Relaxed surfaces of Fe5Pt3 (I4/mmm)

Miller indices refer to the conventional cell with roughly a = 5.4 Å, c = 7.3 Å. A slab's termination, or an adsorbate's site, needn't be the most stable one. Unless it was free, the lattice is the bulk crystal's, which may come from another functional.

A (101) slab (15 Fe and 9 Pt atoms, net moment 50.7 μB), relaxed in r2SCAN with the first 8 atoms held:
24
Lattice="5.3215 0 0 2.5555 4.6677 0 0 0 25.1461" pbc="T T F"
Fe 2.766 1.639 11.48
Fe 5.427 1.639 11.48
Fe 4.044 3.973 11.48
Pt 6.704 3.973 11.48
Pt 0.21 0.125 13.666
Fe 2.871 0.125 13.666
Fe 1.488 2.459 13.666
Pt 4.149 2.459 13.666
Fe 6.394 2.177 7.049
Fe 4.98 4.563 7.049
Pt 3.727 2.209 7.198
Fe 7.631 4.522 7.215
Pt 5.416 3.209 9.213
Pt 1.45 0.859 9.262
Fe 4.116 0.867 9.375
Fe 2.737 3.193 9.375
Fe 4.244 0.925 15.811
Fe 2.85 3.278 15.811
Pt 1.587 0.94 15.889
Fe 5.482 3.248 15.951
Pt 3.28 1.943 17.938
Pt 7.153 4.239 17.962
Fe 5.895 1.928 18.065
Fe 4.522 4.244 18.065

A (112) slab (20 Fe and 12 Pt atoms, net moment 67 μB), relaxed in r2SCAN with the first 16 atoms held:
32
Lattice="5.3215 0 0 0 7.673 0 0 0 23.5253" pbc="T T F"
Fe 0.21 0 9.769
Fe 2.871 0 9.769
Pt 0.21 3.837 9.769
Fe 2.871 3.837 9.769
Pt 1.593 1.918 11.098
Fe 4.254 1.918 11.098
Pt 1.593 5.755 11.098
Fe 4.254 5.755 11.098
Fe 0.316 0 12.427
Pt 2.976 0 12.427
Fe 0.316 3.837 12.427
Fe 2.976 3.837 12.427
Fe 1.699 1.918 13.757
Pt 4.359 1.918 13.757
Fe 1.699 5.755 13.757
Pt 4.359 5.755 13.757
Fe 0.092 0 7.275
Pt 2.624 0 7.264
Fe 0.382 3.837 7.27
Fe 2.897 3.837 7.329
Pt 4.216 1.929 8.34
Pt 4.216 5.744 8.34
Fe 1.545 1.933 8.45
Fe 1.545 5.74 8.45
Fe 3.139 0 15.115
Fe 2.965 3.837 15.11
Fe 0.377 0 15.18
Pt 0.31 3.837 15.25
Pt 1.802 1.812 16.29
Fe 4.409 1.847 16.32
Fe 4.409 5.826 16.32
Pt 1.802 5.861 16.29

A (213) slab (30 Fe and 18 Pt atoms, net moment 101.1 μB), relaxed in r2SCAN with the first 20 atoms held:
48
Lattice="5.3215 0 0 -2.5555 11.8126 0 0 0 24.5818" pbc="T T F"
Fe 1.488 2.767 10.564
Pt 4.149 2.767 10.564
Fe 0.21 8.673 10.564
Fe 2.871 8.673 10.564
Pt 0.21 4.935 11.427
Fe 2.871 4.935 11.427
Fe -1.067 10.841 11.427
Pt 1.593 10.841 11.427
Fe 0.21 1.197 12.291
Fe 2.871 1.197 12.291
Fe -1.067 7.103 12.291
Pt 1.593 7.103 12.291
Pt 1.593 3.365 13.154
Fe 4.254 3.365 13.154
Fe 0.316 9.271 13.154
Pt 2.976 9.271 13.154
Fe 0.316 5.533 14.018
Fe 2.976 5.533 14.018
Pt -0.962 11.44 14.018
Fe 1.699 11.44 14.018
Fe 2.602 0.2 7.209
Fe 5.141 0.2 7.476
Pt 1.307 2.279 8.028
Fe 3.961 2.34 7.991
Fe -0.09 8.105 8.139
Pt 2.474 8.114 8.191
Pt -1.198 10.289 8.706
Fe 0.032 4.308 8.802
Fe 2.681 4.388 8.81
Fe 1.432 10.269 8.837
Pt -1.201 6.413 9.603
Pt 2.829 0.605 9.658
Fe 1.433 6.407 9.672
Fe 0.17 0.647 9.812
Fe 1.713 7.658 14.814
Fe 0.244 1.774 14.9
Pt -0.956 7.707 14.899
Pt 2.912 1.817 14.982
Fe 1.702 3.924 15.746
Pt 4.386 3.977 15.699
Fe -2.019 9.924 15.818
Fe 0.509 9.858 15.801
Pt 4.355 0.097 16.508
Fe 1.652 0.169 16.55
Pt 0.573 6.094 16.533
Fe 3.205 6.051 16.579
Pt 2.092 8.263 17.234
Fe -0.554 8.311 17.376

A (100) slab (20 Fe and 12 Pt atoms, net moment 67.4 μB), relaxed in r2SCAN:
32
Lattice="5.4256 0 0 0 7.3754 0 0 0 25.0713" pbc="T T F"
Fe 1.328 1.805 7.407
Fe 4.098 1.805 7.407
Fe 0 7.256 8.431
Pt 0 3.709 8.467
Pt 2.713 3.717 8.528
Pt 2.713 7.354 8.471
Fe 1.343 5.562 9.729
Fe 4.083 5.562 9.729
Fe 1.345 1.84 9.81
Fe 4.081 1.84 9.81
Pt 0 3.777 11.174
Fe 2.713 3.825 11.167
Pt 0 7.324 11.182
Pt 2.713 7.279 11.198
Fe 1.367 1.862 12.436
Fe 4.059 1.862 12.436
Fe 1.346 5.55 12.635
Fe 4.08 5.55 12.635
Fe 0 0.138 13.904
Pt 2.713 0.089 13.897
Pt 0 3.591 13.873
Pt 2.713 3.636 13.889
Fe 1.37 1.874 15.343
Fe 4.056 1.874 15.343
Fe 1.368 5.527 15.261
Fe 4.057 5.527 15.261
Pt 0 0.029 16.544
Pt 2.713 0.021 16.605
Fe 2.713 3.569 16.64
Pt 0 3.667 16.6
Fe 1.385 5.493 17.664
Fe 4.041 5.493 17.664
